Relaxed structures: KMnF2Cl2

One point defect at a time was put into KMnF2Cl2: F vacancy; K vacancy. The perfect cell has 24 atoms. Its lattice was held, and the atoms relaxed.

KMnF2Cl2 (C2/m), spin-polarized, not the ground state, relaxed in r2SCAN:
{"group": "C2/m", "cell": {"a": 9.78, "b": 7.26, "c": 3.702, "beta": 110.27}, "sites": [["Cl", "4i", 0.1828, 0.5, 0.2251], ["F", "4h", 0, 0.2517, 0.5], ["K", "2a", 0, 0, 0], ["Mn", "2d", 0, 0.5, 0.5]]}

KMnF2Cl2 (C2/m), spin-polarized, not the ground state, relaxed in PBEsol:
{"group": "C2/m", "cell": {"a": 9.937, "b": 7.225, "c": 3.694, "beta": 110.98}, "sites": [["Cl", "4i", 0.1781, 0.5, 0.1063], ["F", "4h", 0, 0.2502, 0.5], ["K", "2a", 0, 0, 0], ["Mn", "2d", 0, 0.5, 0.5]]}

A neutral F vacancy in KMnF2Cl2 (C2/m), 24-atom cell, spin-polarized, not the ground state, relaxed in r2SCAN:
23
Lattice="-1.3699 0 -7.2765 -0.6849 -7.2598 -3.6383 -9.7591 0 -2.2494" pbc="T T T"
Mn -6.592 -6.921 -10.22
F -6.592 -5.01 -10.22
Cl -9.484 -3.656 -9.62
F -1.712 -5.438 -9.096
Mn -1.712 -3.638 -9.096
K -6.447 -3.508 -8.286
Cl -7.855 -0.261 -7.914
Cl -3.116 -3.644 -7.206
F -5.907 -5.5 -6.582
Cl -8.698 -3.644 -5.959
F -1.027 -5.468 -5.457
Mn -1.027 -3.661 -5.457
F -1.027 -1.86 -5.457
Cl -3.959 -0.261 -5.251
K -5.367 -3.508 -4.878
Cl -7.145 -0.056 -4.338
K -0.796 -0.022 -3.64
Cl -2.33 -3.656 -3.544
F -5.222 -1.848 -2.944
Mn -5.222 -0.047 -2.944
K -9.648 -0.022 -2.248
F -0.342 -1.837 -1.819
Cl -3.299 -0.056 -1.55

A neutral F vacancy in KMnF2Cl2 (C2/m), 24-atom cell, spin-polarized, not the ground state, relaxed in PBEsol:
23
Lattice="-1.1893 0 -7.2921 -0.5947 -7.2246 -3.646 -9.7298 0 -2.0176" pbc="T T T"
Mn -6.352 -6.881 -10.124
F -6.352 -4.978 -10.124
Cl -9.304 -3.628 -9.36
F -1.487 -5.423 -9.115
Mn -1.487 -3.622 -9.115
K -6.42 -3.495 -8.163
Cl -7.628 -0.322 -7.787
Cl -2.91 -3.638 -7.27
F -5.757 -5.455 -6.478
Cl -8.603 -3.638 -5.685
F -0.892 -5.444 -5.469
Mn -0.892 -3.637 -5.469
F -0.892 -1.834 -5.469
Cl -3.885 -0.322 -5.169
K -5.094 -3.495 -4.792
Cl -7.01 -0.02 -4.237
Cl -2.21 -3.628 -3.595
K -1.001 -0.018 -3.606
F -5.162 -1.843 -2.832
Mn -5.162 -0.04 -2.832
K -9.324 -0.018 -2.058
F -0.297 -1.82 -1.823
Cl -3.315 -0.02 -1.426

A neutral K vacancy in KMnF2Cl2 (C2/m), 24-atom cell, spin-polarized, not the ground state, relaxed in r2SCAN:
{"group": "C2/m", "cell": {"a": 7.404, "b": 14.52, "c": 9.78, "beta": 110.27}, "sites": [["Cl", "4i", 0.0924, 0.5, 0.6768], ["Cl", "4i", 0.1037, 0, 0.6762], ["Cl", "8j", 0.0801, 0.2494, 0.1764], ["F", "8j", 0.2461, 0.3718, 0.0001], ["F", "8j", 0.2478, 0.124, 0.4952], ["K", "2b", 0, 0.5, 0], ["K", "4h", 0, 0.2499, 0.5], ["Mn", "4e", 0.25, 0.25, 0], ["Mn", "4i", 0.2487, 0, 0.496]]}

A neutral K vacancy in KMnF2Cl2 (C2/m), 24-atom cell, spin-polarized, not the ground state, relaxed in PBEsol:
{"group": "C2/m", "cell": {"a": 7.388, "b": 14.449, "c": 9.937, "beta": 110.98}, "sites": [["Cl", "4i", 0.0534, 0.5, 0.6717], ["Cl", "4i", 0.0659, 0, 0.6728], ["Cl", "8j", 0.083, 0.2493, 0.1701], ["F", "8j", 0.2464, 0.3722, 0.0001], ["F", "8j", 0.2471, 0.1248, 0.4953], ["K", "2b", 0, 0.5, 0], ["K", "4h", 0, 0.2504, 0.5], ["Mn", "4e", 0.25, 0.25, 0], ["Mn", "4i", 0.2462, 0, 0.4967]]}
